Relaxed surfaces of ScTaN2 (P63/mmc)

Miller indices refer to the conventional cell with roughly a = 3.1 Å, c = 10.6 Å. A slab's termination, or an adsorbate's site, needn't be the most stable one. Unless it was free, the lattice is the bulk crystal's, which may come from another functional.

A (10-14) slab (24 N, 12 Sc and 12 Ta atoms), relaxed in r2SCAN:
48
Lattice="3.0578 0 0 0 14.9788 0 0 0 25.51" pbc="T T F"
Ta 0 0.566 7.64
N 1.529 2.164 7.744
N 0 13.468 7.807
Sc 0 3.794 8.05
Sc 0 11.396 8.14
N 1.529 5.41 8.298
N 0 8.901 8.434
Ta 0 6.901 8.813
Ta 1.529 13.723 9.334
N 1.529 11.528 9.58
N 0 0.344 9.674
Sc 1.529 9.328 9.836
Sc 1.529 1.916 9.958
N 0 3.455 10.197
N 1.529 7.17 10.294
Ta 1.529 4.992 10.562
Ta 0 11.827 11.205
N 0 9.667 11.507
N 1.529 13.397 11.528
Sc 0 7.508 11.827
Sc 0 14.965 11.811
N 1.529 1.557 12.13
N 0 5.297 12.132
Ta 0 3.12 12.441
Ta 1.529 9.984 13.069
N 1.529 7.807 13.378
N 0 11.546 13.38
Sc 1.529 5.596 13.683
Sc 1.529 13.117 13.699
N 1.529 3.436 14.003
N 0 14.685 13.982
Ta 1.529 1.276 14.305
Ta 0 8.112 14.948
N 0 5.933 15.216
N 1.529 9.649 15.313
Sc 0 11.188 15.552
Sc 0 3.775 15.674
N 1.529 12.76 15.836
N 0 1.576 15.93
Ta 0 14.359 16.176
Ta 1.529 6.203 16.697
N 1.529 4.202 17.076
N 0 7.693 17.212
Sc 1.529 1.708 17.37
Sc 1.529 9.309 17.46
N 1.529 14.614 17.703
N 0 10.939 17.766
Ta 1.529 12.537 17.87

A (11-28) slab (44 N, 22 Sc and 22 Ta atoms), relaxed in r2SCAN:
88
Lattice="5.2963 0 0 0 16.1791 0 0 0 24.9221" pbc="T T F"
N 0.679 3.371 7.437
N 4.617 11.46 7.437
Sc 5.13 1.368 7.498
N 1.006 7.201 7.462
Sc 0.167 9.458 7.498
N 4.291 15.29 7.462
Ta 1.665 5.202 7.66
Ta 3.632 13.291 7.66
N 3.475 2.03 8.445
N 1.821 10.119 8.445
N 3.439 6.005 8.495
Sc 2.601 8.061 8.492
N 1.857 14.094 8.495
Sc 2.695 16.151 8.492
Ta 4.273 4.055 8.552
Ta 1.023 12.144 8.552
N 0.847 0.885 9.347
Sc 5.222 6.923 9.337
N 4.449 8.975 9.347
Sc 0.074 15.013 9.337
Ta 1.725 2.887 9.436
Ta 3.571 10.977 9.436
N 0.851 4.943 9.511
N 4.445 13.032 9.511
N 1.762 7.798 10.437
N 3.534 15.888 10.437
Ta 4.396 1.716 10.456
N 3.493 3.753 10.492
Sc 2.624 5.81 10.526
Ta 0.9 9.806 10.456
N 1.803 11.842 10.492
Sc 2.672 13.9 10.526
Ta 1.745 0.573 11.443
Ta 3.551 8.662 11.443
N 0.878 2.595 11.453
Sc 5.283 4.62 11.455
N 4.42 6.646 11.454
N 4.419 10.684 11.453
Sc 0.013 12.709 11.455
N 0.876 14.736 11.454
N 3.533 1.441 12.444
N 1.763 9.53 12.444
Sc 2.648 3.465 12.461
N 1.763 5.489 12.478
Ta 0.874 7.51 12.461
Sc 2.648 11.555 12.461
N 3.533 13.579 12.478
Ta 4.422 15.599 12.461
N 0.876 0.284 13.469
Sc 0.013 2.31 13.467
N 4.419 4.335 13.469
Ta 3.551 6.357 13.48
N 4.42 8.373 13.469
Sc 5.283 10.4 13.467
N 0.878 12.425 13.469
Ta 1.745 14.447 13.48
Sc 2.672 1.12 14.396
N 1.803 3.177 14.43
Sc 2.624 9.209 14.396
N 3.493 11.267 14.43
Ta 0.9 5.213 14.466
N 1.762 7.221 14.485
Ta 4.396 13.303 14.466
N 3.534 15.311 14.485
N 4.445 1.987 15.411
N 0.851 10.077 15.411
Ta 3.571 4.043 15.487
Ta 1.725 12.133 15.487
Sc 0.074 0.007 15.585
N 4.449 6.045 15.575
Sc 5.222 8.096 15.585
N 0.847 14.134 15.575
N 1.857 0.925 16.427
Ta 1.023 2.875 16.37
Sc 2.601 6.958 16.43
N 3.439 9.015 16.427
Ta 4.273 10.965 16.37
Sc 2.695 15.048 16.43
N 1.821 4.9 16.477
N 3.475 12.99 16.477
Ta 3.632 1.728 17.262
Ta 1.665 9.818 17.262
Sc 0.167 5.561 17.424
Sc 5.13 13.651 17.424
N 4.617 3.559 17.485
N 1.006 7.819 17.46
N 0.679 11.649 17.485
N 4.291 15.909 17.46
